Relaxed surfaces of NaCaRbLu4O8 (P2/c)

Miller indices refer to the conventional cell with roughly a = 12.2 Å, b = 6.7 Å, c = 5.8 Å, beta = 99.1°. A slab's termination, or an adsorbate's site, needn't be the most stable one. Unless it was free, the lattice is the bulk crystal's, which may come from another functional.

A (100) slab (2 Ca, 8 Lu, 2 Na, 16 O and 2 Rb atoms), relaxed in r2SCAN:
30
Lattice="5.7887 0 0 0 6.68 0 0 0 28.1458" pbc="T T F"
Rb 2.426 5.89 8.281
O 1.461 0.795 10.293
O 4.303 2.503 10.323
O 1.45 4.239 10.271
O 4.293 5.862 10.319
Lu 0.466 2.51 11.141
Lu 3.365 0.849 11.333
Lu 3.363 4.175 11.278
Lu 0.443 5.868 11.314
O 5.286 0.895 12.56
O 2.428 2.56 12.62
O 5.34 4.129 12.599
O 2.356 5.801 12.601
Na 1.448 0.819 14.057
Ca 4.362 2.476 14.077
Ca 1.427 4.204 14.069
Na 4.341 5.861 14.089
O 3.433 0.879 15.545
O 0.449 2.551 15.547
O 3.36 4.12 15.526
O 0.503 5.785 15.586
Lu 5.346 0.812 16.832
Lu 2.424 5.831 16.813
Lu 2.426 2.504 16.868
Lu 5.323 4.17 17.005
O 1.496 0.818 17.827
O 1.486 4.177 17.822
O 4.338 2.441 17.875
O 4.328 5.885 17.852
Rb 3.363 0.79 19.865

A (32-1) slab (10 Ca, 40 Lu, 10 Na, 80 O and 10 Rb atoms), relaxed in r2SCAN:
150
Lattice="13.3664 0 0 0.0701 14.4504 0 0 0 26.6444" pbc="T T F"
O 0.913 7.472 8.013
O 4.236 7.548 7.994
O 7.599 7.575 8.001
Rb 12.277 5.007 8.076
O 10.982 7.453 8.209
Lu 5.926 8.742 8.322
Lu 9.276 8.714 8.34
Rb 3.045 5.138 8.435
Lu 2.58 8.683 8.42
Lu 12.627 8.688 8.414
Na 5.974 12.066 8.434
Na 9.207 12.06 8.417
O 4.183 10.436 8.534
O 7.613 10.379 8.546
O 11.024 10.421 8.511
O 0.911 10.495 8.535
Ca 2.639 12.108 8.537
Ca 12.579 12.094 8.498
O 0.896 13.846 8.517
O 4.172 13.88 8.54
O 7.589 13.885 8.642
O 10.996 13.86 8.639
Lu 5.821 0.869 8.737
Lu 9.174 0.913 8.686
Lu 12.541 0.941 8.736
Lu 2.495 0.914 8.783
O 7.499 2.229 8.839
O 0.831 2.335 8.808
O 4.158 2.278 8.84
O 10.87 2.297 8.8
Rb 7.306 6.151 10.281
O 2.575 8.943 10.529
O 5.944 8.889 10.479
O 9.285 8.893 10.469
O 12.608 8.944 10.514
Lu 7.601 10.227 10.737
O 9.199 0.912 10.842
Lu 0.918 10.261 10.805
Lu 4.285 10.256 10.762
Lu 10.924 10.25 10.787
O 5.881 0.924 10.916
O 2.473 1.019 10.923
O 12.488 0.995 10.859
O 2.59 11.876 10.889
O 12.559 11.933 10.883
Ca 7.568 13.543 10.932
Na 4.257 13.57 10.944
Lu 7.515 2.627 10.955
Lu 10.839 2.648 10.972
Lu 0.819 2.694 10.956
Lu 4.178 2.665 10.962
O 5.971 11.876 10.998
O 9.277 11.947 10.997
Na 0.918 13.632 10.978
Ca 10.939 13.637 11.007
O 2.513 3.957 11.209
O 12.486 3.986 11.203
Rb 11.032 6.69 11.158
O 5.859 3.927 11.268
O 9.169 3.962 11.256
O 4.239 10.444 12.947
O 10.962 10.502 12.949
O 0.937 10.502 12.962
O 7.59 10.454 12.954
Rb 2.309 7.897 13.143
Lu 2.599 11.817 13.208
Lu 12.631 11.822 13.237
Ca 2.479 0.768 13.283
Na 12.525 0.774 13.289
O 4.174 2.472 13.254
O 7.465 2.508 13.263
O 0.878 2.553 13.289
O 10.849 2.572 13.292
Lu 5.921 11.727 13.273
Lu 9.26 11.742 13.273
Ca 5.873 0.768 13.362
Na 9.194 0.762 13.355
Lu 5.824 4.169 13.436
Lu 9.158 4.164 13.408
Lu 12.529 4.244 13.372
Lu 2.501 4.259 13.371
O 7.544 13.433 13.356
O 10.94 13.414 13.353
O 0.958 13.478 13.381
O 4.248 13.514 13.39
Rb 6.113 8.09 13.502
O 0.833 5.532 13.691
O 4.184 5.542 13.698
O 7.486 5.484 13.682
O 10.827 5.484 13.696
O 5.91 12.029 15.435
O 9.303 12.001 15.441
O 12.62 12.024 15.388
O 2.564 12.059 15.376
Rb 10.757 9.296 15.487
Ca 10.85 2.35 15.638
O 12.512 4.04 15.648
O 2.452 4.111 15.647
O 5.88 0.517 15.722
O 2.471 0.612 15.729
Ca 0.855 2.443 15.712
Na 4.165 2.417 15.701
Na 7.505 2.354 15.666
Lu 4.244 13.321 15.683
Lu 7.604 13.292 15.688
Lu 10.95 13.339 15.672
Lu 0.908 13.359 15.69
O 9.231 0.541 15.786
O 12.519 0.624 15.802
O 5.832 4.11 15.756
O 9.229 4.053 15.761
Lu 7.504 5.725 15.84
Lu 4.138 5.731 15.883
Lu 10.865 5.736 15.858
Lu 0.822 5.759 15.908
O 5.847 7.044 16.115
O 9.181 7.042 16.13
O 2.478 7.097 16.165
O 12.503 7.093 16.176
Rb 1.117 9.835 16.363
O 4.264 13.708 17.804
O 7.592 13.651 17.837
O 10.919 13.69 17.845
O 0.923 13.757 17.805
Lu 5.857 0.622 17.861
Lu 9.177 0.594 17.909
Lu 2.531 0.667 17.907
Lu 12.545 0.623 17.959
O 0.833 2.102 18.002
O 10.792 2.126 18.006
O 4.25 2.106 18.104
O 7.527 2.141 18.128
Ca 5.783 3.878 18.107
Ca 9.21 3.893 18.146
O 7.511 5.491 18.11
O 0.809 5.608 18.098
O 4.239 5.55 18.111
O 10.765 5.566 18.134
Na 2.448 3.92 18.211
Na 12.581 3.926 18.228
Lu 5.842 7.304 18.225
Lu 9.162 7.298 18.23
Rb 5.377 10.848 18.209
Lu 2.496 7.244 18.322
Lu 12.512 7.272 18.304
O 10.807 8.533 18.436
O 0.823 8.412 18.644
O 7.509 8.515 18.631
Rb 9.512 10.979 18.569
O 4.187 8.438 18.651

A (101) slab (6 Ca, 24 Lu, 6 Na, 48 O and 6 Rb atoms), relaxed in r2SCAN:
90
Lattice="6.68 0 0 0 14.5212 0 0 0 28.9391" pbc="T T F"
O 4.221 8.479 7.905
O 0.781 8.564 8.138
Rb 5.494 10.923 8.066
Lu 5.848 7.268 8.341
Lu 2.506 7.382 8.343
O 0.908 2.142 8.423
Ca 2.484 3.944 8.415
Na 5.856 3.95 8.415
O 0.89 5.609 8.466
O 4.108 5.597 8.495
Lu 5.872 0.709 8.641
O 4.123 2.167 8.569
Lu 2.502 0.617 8.651
O 4.219 13.799 8.709
O 0.81 13.817 8.755
O 2.483 7.106 10.457
O 5.863 7.094 10.473
Lu 0.829 5.733 10.731
Lu 4.164 5.785 10.727
O 2.559 0.586 10.825
O 5.806 0.604 10.769
O 2.539 4.103 10.82
Rb 1.183 9.602 10.777
Lu 4.188 13.395 10.84
Na 0.816 2.409 10.885
Ca 4.22 2.414 10.892
O 5.812 4.107 10.914
Lu 0.826 13.454 10.888
O 2.494 12.141 11.179
O 5.868 12.121 11.157
O 0.815 5.529 12.917
O 4.186 5.506 12.897
O 4.122 2.53 13.249
Lu 2.501 4.219 13.187
Lu 5.853 4.186 13.188
Rb 5.393 8.045 13.233
O 0.88 13.554 13.181
Ca 2.461 0.776 13.258
Na 5.87 0.784 13.254
O 0.88 2.53 13.31
Lu 2.51 11.88 13.324
Lu 5.853 11.94 13.339
O 4.131 13.556 13.258
O 0.813 10.584 13.591
O 4.198 10.588 13.622
O 2.482 3.933 15.317
O 5.867 3.937 15.348
Lu 0.827 2.581 15.6
Lu 4.17 2.641 15.615
O 5.8 11.991 15.629
O 2.549 0.965 15.681
Rb 1.287 6.476 15.707
O 2.558 11.991 15.69
Na 0.81 13.738 15.685
Ca 4.219 13.746 15.681
O 5.8 0.967 15.758
Lu 0.827 10.335 15.751
Lu 4.179 10.302 15.752
O 2.494 9.015 16.042
O 5.865 8.992 16.022
O 0.812 2.4 17.782
O 4.186 2.38 17.76
O 0.868 10.414 18.026
Ca 2.46 12.107 18.047
Lu 2.492 1.126 18.099
Lu 5.854 1.067 18.051
O 4.141 10.419 18.119
Na 5.864 12.112 18.054
O 4.121 13.936 18.114
Rb 5.497 4.92 18.162
Lu 2.516 8.737 18.212
Lu 5.851 8.788 18.208
O 0.874 13.917 18.17
O 0.817 7.427 18.466
O 4.197 7.415 18.482
O 2.461 0.723 20.23
O 5.87 0.704 20.184
Lu 0.808 13.812 20.298
Lu 4.178 13.905 20.288
O 2.572 8.924 20.444
O 2.557 12.354 20.37
O 5.79 8.912 20.474
Na 0.824 10.572 20.524
Ca 4.196 10.578 20.524
O 5.772 12.379 20.516
Lu 4.174 7.139 20.596
Lu 0.832 7.253 20.598
O 5.899 5.957 20.801
Rb 1.186 3.598 20.873
O 2.459 6.043 21.034

A (22-1) slab (8 Ca, 32 Lu, 8 Na, 64 O and 8 Rb atoms), relaxed in r2SCAN:
120
Lattice="13.3664 0 0 5.0841 13.1452 0 0 0 26.6767" pbc="T T F"
O 5.992 7.178 8.036
O 9.226 7.128 8.099
O 12.586 7.08 8.142
O 15.956 7.06 8.209
Rb 7.55 4.943 8.345
Lu 4.261 8.144 8.632
Lu 10.934 8.193 8.643
Lu 14.26 8.184 8.616
Lu 7.624 8.276 8.671
O 12.602 9.781 9.144
O 16.026 9.84 9.145
O 9.222 9.898 9.156
O 5.942 9.962 9.171
Na 14.226 11.426 9.306
Na 10.991 11.463 9.292
Ca 17.585 11.457 9.391
Ca 7.651 11.523 9.455
O 0.832 0.053 9.721
O 4.106 0.093 9.736
O 7.51 0.049 9.84
O 10.922 0.019 9.828
Lu 9.185 1.467 10.132
Lu 2.495 1.519 10.219
Lu 5.813 1.451 10.167
Lu 12.546 1.507 10.192
Rb 12.316 5.299 10.151
O 7.514 2.816 10.4
O 4.168 2.845 10.494
O 10.858 2.82 10.48
O 14.184 2.893 10.515
Rb 2.799 5.464 10.484
O 14.275 7.951 10.749
O 4.276 7.987 10.765
O 7.606 8.042 10.798
O 10.946 7.972 10.796
Lu 5.927 9.248 11.309
Lu 12.616 9.236 11.263
Lu 15.943 9.159 11.306
Lu 9.306 9.288 11.303
O 7.611 10.844 11.742
O 4.205 10.851 11.731
O 14.275 10.861 11.837
O 10.981 10.823 11.858
Na 9.275 12.512 12.046
Ca 12.577 12.472 12.03
Na 5.929 12.538 12.087
Ca 15.95 12.506 12.099
O 9.187 1.125 12.239
O 2.484 1.239 12.329
O 5.893 1.172 12.296
O 12.484 1.18 12.282
Lu 7.515 2.884 12.614
Lu 10.831 2.801 12.696
Lu 4.185 2.919 12.661
Lu 14.184 2.861 12.696
Rb 7.327 6.504 13.142
O 2.488 4.07 13.169
O 5.873 4.09 13.169
O 9.188 4.087 13.173
O 12.48 4.058 13.172
Rb 11.123 6.641 13.535
O 5.97 9.087 13.505
O 9.262 9.058 13.504
O 12.578 9.055 13.507
O 15.963 9.075 13.508
Lu 14.265 10.226 14.016
Lu 4.267 10.284 13.981
Lu 7.619 10.345 13.981
Lu 10.936 10.261 14.063
O 15.967 11.906 14.348
O 5.966 11.965 14.394
O 9.264 12.02 14.437
O 12.557 11.973 14.38
Ca 2.501 0.639 14.577
Na 9.176 0.633 14.631
Na 12.522 0.607 14.59
Ca 5.874 0.673 14.647
O 4.176 2.284 14.839
O 7.469 2.322 14.819
O 10.84 2.301 14.934
O 14.246 2.294 14.945
Lu 5.834 3.909 15.414
Lu 9.145 3.857 15.373
Lu 12.523 3.897 15.368
Lu 2.508 3.986 15.371
O 10.845 5.103 15.879
O 4.176 5.194 15.928
O 7.505 5.173 15.88
O 14.175 5.158 15.911
Rb 15.651 7.682 16.192
O 4.266 10.252 16.162
O 7.592 10.326 16.197
O 14.283 10.3 16.183
O 10.937 10.33 16.277
Rb 6.135 7.847 16.526
Lu 5.905 11.638 16.485
Lu 15.955 11.626 16.458
Lu 9.265 11.679 16.545
Lu 12.637 11.694 16.51
O 7.529 13.127 16.849
O 10.94 13.096 16.837
O 14.345 13.052 16.94
O 17.619 13.092 16.956
Ca 10.799 1.623 17.221
Ca 0.866 1.688 17.286
Na 4.224 1.719 17.371
Na 7.46 1.682 17.385
O 9.228 3.247 17.521
O 12.509 3.183 17.506
O 2.424 3.305 17.532
O 5.848 3.364 17.533
Lu 10.827 4.869 18.006
Lu 7.516 4.952 18.034
Lu 14.189 5.001 18.045
Lu 4.19 4.961 18.061
Rb 10.9 8.202 18.332
O 2.494 6.086 18.467
O 5.864 6.065 18.535
O 9.224 6.017 18.577
O 12.459 5.967 18.641

A (201) slab (6 Ca, 24 Lu, 6 Na, 48 O and 6 Rb atoms), relaxed in r2SCAN:
90
Lattice="6.68 0 0 0 18.2955 0 0 0 27.3712" pbc="T T F"
O 0.826 0.902 8.045
O 4.199 0.914 7.979
Lu 2.501 2.194 8.279
Lu 5.868 2.259 8.271
O 0.897 3.723 8.471
O 4.126 3.709 8.625
Rb 0.927 14.842 8.828
Ca 2.48 5.426 8.939
Na 5.846 5.427 8.93
O 0.873 7.019 9.417
O 4.1 6.993 9.457
O 4.186 9.908 9.577
Lu 5.83 8.635 9.714
Lu 2.475 8.738 9.756
Lu 4.192 18.17 9.843
O 0.76 9.954 9.852
O 2.472 16.877 9.857
O 5.893 16.875 9.878
Lu 0.824 18.278 9.981
O 5.8 1.576 10.303
O 2.564 1.547 10.366
Rb 5.212 12.082 10.749
Na 0.808 3.302 10.905
Ca 4.224 3.294 10.915
O 2.531 4.947 11.306
O 5.804 4.927 11.411
Lu 0.813 6.53 11.64
Lu 4.152 6.595 11.664
O 2.464 7.933 11.728
O 5.854 7.927 11.732
O 0.823 14.744 11.728
O 4.205 14.721 11.777
Lu 2.522 16.066 11.869
Lu 5.853 16.116 11.916
O 0.893 17.712 12.207
O 4.129 17.681 12.259
Ca 2.472 1.079 12.729
Na 5.863 1.084 12.732
Rb 1.166 10.224 12.69
O 4.12 2.785 13.222
O 0.875 2.769 13.265
Lu 2.491 4.427 13.616
Lu 5.844 4.4 13.623
O 4.175 5.746 13.688
O 0.809 5.771 13.705
O 2.505 12.549 13.683
O 5.871 12.525 13.666
Lu 0.836 13.895 13.748
Lu 4.189 13.868 13.755
O 2.56 15.51 14.149
O 5.805 15.526 14.106
Na 0.817 17.211 14.639
Ca 4.208 17.217 14.642
Rb 5.514 8.071 14.681
O 2.551 0.615 15.113
O 5.787 0.583 15.164
Lu 0.827 2.18 15.456
Lu 4.158 2.23 15.502
O 2.475 3.575 15.594
O 5.857 3.551 15.643
O 0.826 10.368 15.639
O 4.216 10.362 15.644
Lu 2.528 11.7 15.707
Lu 5.867 11.766 15.731
O 0.876 13.369 15.96
O 4.149 13.348 16.066
Ca 2.456 15.001 16.457
Na 5.872 14.994 16.467
Rb 1.468 6.214 16.623
O 4.116 16.748 17.005
O 0.88 16.72 17.068
Lu 5.856 0.018 17.39
Lu 2.488 0.125 17.528
O 0.787 1.421 17.494
O 4.208 1.418 17.514
O 5.92 8.342 17.519
Lu 4.205 9.558 17.616
Lu 0.85 9.661 17.657
O 2.494 8.388 17.794
O 2.58 11.303 17.914
O 5.807 11.277 17.954
Na 0.834 12.868 18.441
Ca 4.2 12.869 18.432
Rb 5.753 3.454 18.543
O 2.554 14.586 18.746
O 5.783 14.573 18.901
Lu 0.812 16.036 19.1
Lu 4.179 16.102 19.092
O 5.854 17.393 19.326
O 2.481 17.381 19.392

A (12-1) slab (8 Ca, 32 Lu, 8 Na, 64 O and 8 Rb atoms), relaxed in r2SCAN:
120
Lattice="12.814 0 0 3.4092 12.9243 0 0 0 27.381" pbc="T T F"
Na 14.956 12.361 8.094
O 10.897 6.563 8.206
Ca 13.142 5.99 8.285
Rb 8.765 12.423 8.467
O 7.997 0.324 8.616
O 8.717 3.712 8.822
O 1.43 4.094 8.813
O 2.247 7.062 8.809
O 10.409 10.091 8.793
O 0.508 0.646 8.875
O 3.118 10.471 8.89
Lu 2.084 2.08 9.436
Lu 3.805 8.475 9.436
Lu 9.157 1.812 9.496
Lu 10.28 4.884 9.456
Lu 11.152 8.289 9.491
Lu 4.836 11.675 9.477
Lu 3.137 5.231 9.565
Lu 11.777 11.442 9.576
O 3.025 0.137 10.006
O 3.837 3.256 10.097
O 4.793 6.574 10.116
O 5.572 9.699 10.079
O 11.079 2.986 10.292
Rb 7.556 7.785 10.342
O 12.834 9.511 10.302
O 13.743 12.688 10.271
O 12.215 6.217 10.423
Rb 6.664 3.995 10.733
Ca 12.187 1.055 10.817
Na 13.118 4.218 10.936
Ca 14.766 10.659 10.879
Na 14.007 7.494 10.968
O 9.566 5.225 11.434
O 8.634 1.943 11.543
O 1.431 2.163 11.512
O 10.393 8.341 11.499
O 3.215 8.699 11.493
O 4.059 11.881 11.469
O 2.448 5.434 11.6
O 11.234 11.63 11.603
Lu 2.577 0.2 12.155
Lu 3.431 3.398 12.214
Lu 4.28 6.673 12.219
Lu 5.082 9.909 12.204
Lu 9.332 0.048 12.347
Lu 10.093 3.316 12.335
Lu 11.136 6.471 12.283
Lu 11.908 9.691 12.367
O 4.92 4.753 12.94
O 6.638 11.225 12.945
O 11.187 1.337 13.021
O 4.024 1.509 12.987
O 5.795 8.024 12.951
O 13.717 10.981 13.024
O 12.095 4.485 13.137
O 12.905 7.729 13.15
Rb 9.378 12.476 13.481
Ca 13.211 2.446 13.723
Ca 14.121 5.742 13.658
Na 14.941 8.966 13.69
Na 15.801 12.147 13.691
Rb 8.55 8.636 13.9
O 1.614 0.459 14.231
O 2.424 3.703 14.244
O 8.724 0.165 14.43
O 9.599 3.435 14.441
O 10.495 6.679 14.394
O 3.332 6.852 14.36
O 11.29 9.888 14.436
O 4.211 10.131 14.357
Lu 4.425 4.873 15.046
Lu 5.187 8.14 15.034
Lu 6.02 11.421 15.014
Lu 3.382 1.717 15.098
Lu 10.239 1.516 15.162
Lu 11.088 4.791 15.167
Lu 11.942 7.988 15.226
Lu 12.846 11.204 15.177
O 12.071 2.755 15.781
O 5.884 6.246 15.838
O 6.693 9.483 15.778
O 4.953 2.964 15.947
O 13.088 6.025 15.869
O 13.869 9.232 15.912
O 14.713 12.414 15.888
O 7.535 12.772 15.882
Na 0.511 0.694 16.413
Na 1.4 3.97 16.445
Ca 3.162 10.453 16.502
Rb 7.855 4.193 16.648
Ca 2.331 7.134 16.564
Rb 6.962 0.403 17.039
O 2.303 1.972 16.958
O 3.44 5.202 17.089
O 4.184 8.424 17.111
O 5.094 11.601 17.079
O 9.725 1.614 17.265
O 10.681 4.933 17.284
O 12.356 11.414 17.302
O 11.493 8.051 17.375
Lu 11.382 2.957 17.816
Lu 6.151 9.67 17.805
Lu 4.239 3.305 17.925
Lu 12.435 6.108 17.945
Lu 5.362 6.377 17.885
Lu 13.092 9.438 17.904
Lu 14.122 12.637 17.945
Lu 6.776 12.823 17.89
O 14.01 7.542 18.506
O 14.81 10.641 18.491
O 12.272 1.126 18.572
O 13.088 4.094 18.568
O 5.802 4.477 18.559
O 7.518 11.022 18.588
O 6.522 7.865 18.765
Rb 9.163 8.689 18.914
Ca 1.376 2.198 19.096
O 3.622 1.625 19.175
Na 2.971 8.751 19.287

A (12-1) slab (8 Ca, 32 Lu, 8 Na, 64 O and 8 Rb atoms), relaxed in r2SCAN:
120
Lattice="12.814 0 0 3.4092 12.9243 0 0 0 27.421" pbc="T T F"
O 10.26 1.526 8.142
Na 14.317 7.455 8.093
Ca 12.42 0.914 8.221
O 9.745 5.055 8.664
O 11.398 11.683 8.691
O 10.409 8.429 8.788
O 3.282 8.584 8.848
O 2.394 5.493 8.922
O 4.131 11.992 8.853
O 1.434 2.08 8.951
Lu 10.41 3.28 9.407
Lu 10.96 6.569 9.412
Lu 11.84 9.791 9.423
Lu 12.9 12.855 9.416
Lu 3.138 3.503 9.472
Lu 4.731 9.986 9.549
Lu 2.397 0.211 9.614
Lu 4.053 6.742 9.588
O 12.878 7.69 10.112
O 3.981 1.584 10.173
O 4.808 4.755 10.166
Rb 7.512 5.459 10.189
O 5.705 8.041 10.228
O 13.704 11.022 10.248
O 6.545 11.19 10.239
O 12.094 4.443 10.329
Rb 9.376 12.496 10.288
O 11.465 1.258 10.431
Ca 13.952 5.752 10.795
Rb 8.453 8.985 10.788
Na 14.793 9.038 10.76
Ca 13.225 2.481 11.037
Na 15.72 12.123 10.951
O 8.735 0.24 11.424
O 9.572 3.406 11.403
O 10.368 6.677 11.447
O 2.399 3.702 11.501
O 11.247 9.934 11.453
O 1.655 0.471 11.605
O 3.237 6.879 11.604
O 4.121 10.158 11.628
Lu 10.288 1.51 12.256
Lu 3.463 1.708 12.301
Lu 11.028 4.776 12.277
Lu 4.289 4.896 12.276
Lu 11.858 8.032 12.255
Lu 5.168 8.143 12.305
Lu 12.788 11.242 12.257
Lu 6.006 11.385 12.32
O 12.915 6.079 12.973
O 5.802 6.213 13.045
O 12.026 2.818 13.058
O 4.97 3.024 13.105
O 13.789 9.251 13.061
O 6.619 9.486 13.096
O 14.598 12.416 13.107
O 7.542 12.736 13.059
Rb 6.828 0.614 13.74
Na 0.436 0.727 13.686
Na 1.268 4.009 13.735
Rb 7.69 4.121 13.681
Ca 2.13 7.205 13.719
Ca 2.983 10.456 13.702
O 9.548 1.712 14.316
O 3.33 5.244 14.314
O 11.309 8.174 14.325
O 2.493 1.918 14.363
O 10.386 4.924 14.362
O 4.139 8.409 14.36
O 12.126 11.447 14.376
O 5.013 11.581 14.448
Lu 11.056 3.028 15.12
Lu 11.922 6.275 15.101
Lu 12.759 9.517 15.116
Lu 13.639 12.764 15.145
Lu 6.9 12.884 15.144
Lu 4.231 3.225 15.165
Lu 5.139 6.418 15.164
Lu 6.07 9.628 15.166
O 12.863 4.265 15.816
O 13.806 7.502 15.793
O 14.691 10.781 15.817
O 12.119 1.034 15.92
O 4.947 1.33 16.018
O 5.783 4.496 15.997
O 6.681 7.726 15.968
O 7.56 10.984 15.974
Ca 1.293 2.255 16.384
Na 2.208 5.537 16.47
Rb 9.475 8.675 16.633
Ca 3.976 11.908 16.626
Na 3.135 8.622 16.661
O 3.054 3.478 16.99
O 2.425 0.293 17.092
Rb 8.552 5.164 17.133
O 10.538 3.152 17.248
O 11.383 6.47 17.182
O 4.224 6.638 17.173
O 12.223 9.619 17.193
Rb 10.415 12.201 17.232
O 5.05 9.97 17.309
O 13.12 12.905 17.255
Lu 12.122 4.525 17.807
Lu 13.875 10.918 17.833
Lu 11.381 1.233 17.949
Lu 13.197 7.675 17.872
Lu 4.108 1.456 18.014
Lu 5.027 4.805 18.005
Lu 6.088 7.869 17.998
Lu 6.968 11.091 18.009
O 13.084 2.656 18.47
O 15.534 12.167 18.499
O 13.797 5.668 18.568
O 14.646 9.076 18.573
O 7.519 9.231 18.633
O 6.53 5.977 18.73
O 8.182 12.605 18.757
Ca 2.099 3.822 19.2
O 4.259 3.21 19.279
Na 3.61 10.205 19.328
